Relaxed structures: Fm-3m ThO2(110) on F-43m GaAs(110)

1 cell of ThO2(110) on 1 of GaAs(110), with [1-10] along [1-10]; the film is strained by +1.1% and +1.1% in the plane and −1.0% along its normal. The learned potential PET-MAD placed the film on the substrate, for up to three pairs of terminations. DFT then relaxed up to 6 Å on each side of the interface, with the rest of the substrate held and the rest of the film rigid, and the same atoms of each slab alone.

The interface (12 As, 12 Ga, 20 O and 10 Th atoms), relaxed in r2SCAN+rVV10:
54
Lattice="3.9949 0 0 0 5.6497 0 0 0 56" pbc="T T F"
As 3.987 1.229 7.106
Ga 1.99 2.421 7.776
Ga 3.994 0.015 9.26
As 1.995 4.246 9.36
As 3.994 1.387 11.325
Ga 1.997 2.811 11.357
Ga 0 0 13.339
As 1.998 4.237 13.339
As 0 1.412 15.336
Ga 1.998 2.825 15.336
Ga 0 0 17.334
As 1.998 4.237 17.334
As 0 1.412 19.331
Ga 1.998 2.825 19.331
Ga 0 0 21.329
As 1.998 4.237 21.329
As 0 1.412 23.326
Ga 1.998 2.825 23.326
As 1.996 4.253 25.292
Ga 3.994 0.015 25.355
Ga 1.996 2.835 27.256
As 3.993 1.419 27.388
As 1.997 4.156 29.272
Ga 3.994 5.466 29.301
O 0 0.545 31.106
Th 1.997 2.018 31.449
O 3.994 3.136 31.671
O 1.997 0.578 33.255
Th 3.994 4.765 33.26
O 1.997 3.425 33.363
O 0 0.564 35.248
Th 1.997 1.976 35.273
O 3.994 3.383 35.263
O 1.998 0.558 37.215
O 1.996 3.393 37.211
Th 3.994 4.8 37.212
O 3.993 0.568 39.168
Th 1.997 1.975 39.17
O 0 3.382 39.172
O 1.998 0.558 41.129
O 1.996 3.393 41.125
Th 3.994 4.8 41.127
O 3.993 0.568 43.082
Th 1.997 1.975 43.084
O 0 3.382 43.086
O 1.996 0.552 45.033
O 1.996 3.392 45.032
Th 0.001 4.799 45.009
O 0 0.545 46.989
O 0.002 3.395 46.989
Th 1.999 1.971 47.123
Th 0.005 4.794 48.761
O 1.996 0.462 48.869
O 1.997 3.473 48.871

The strained slab of Fm-3m ThO2(110) alone (20 O and 10 Th atoms), relaxed in r2SCAN+rVV10:
30
Lattice="3.9949 0 0 0 5.6497 0 0 0 30.72" pbc="T T F"
O 3.991 0.661 6.624
O 3.991 3.297 6.625
Th 1.996 1.979 6.727
Th 3.992 4.804 8.414
O 1.994 0.577 8.51
O 1.994 3.383 8.51
O 3.992 0.574 10.47
Th 1.994 1.981 10.503
O 3.992 3.386 10.469
O 1.996 0.564 12.426
O 1.993 3.399 12.422
Th 3.992 4.806 12.424
O 3.991 0.574 14.379
Th 1.994 1.982 14.381
O 3.993 3.389 14.383
O 1.996 0.564 16.34
O 1.993 3.399 16.337
Th 3.992 4.806 16.338
O 3.991 0.574 18.294
Th 1.994 1.982 18.296
O 3.993 3.389 18.298
O 1.993 0.558 20.245
O 1.994 3.399 20.244
Th 3.994 4.805 20.22
O 3.993 0.552 22.2
O 0 3.402 22.201
Th 1.996 1.977 22.335
Th 0.003 4.8 23.973
O 1.994 0.469 24.08
O 1.994 3.48 24.083
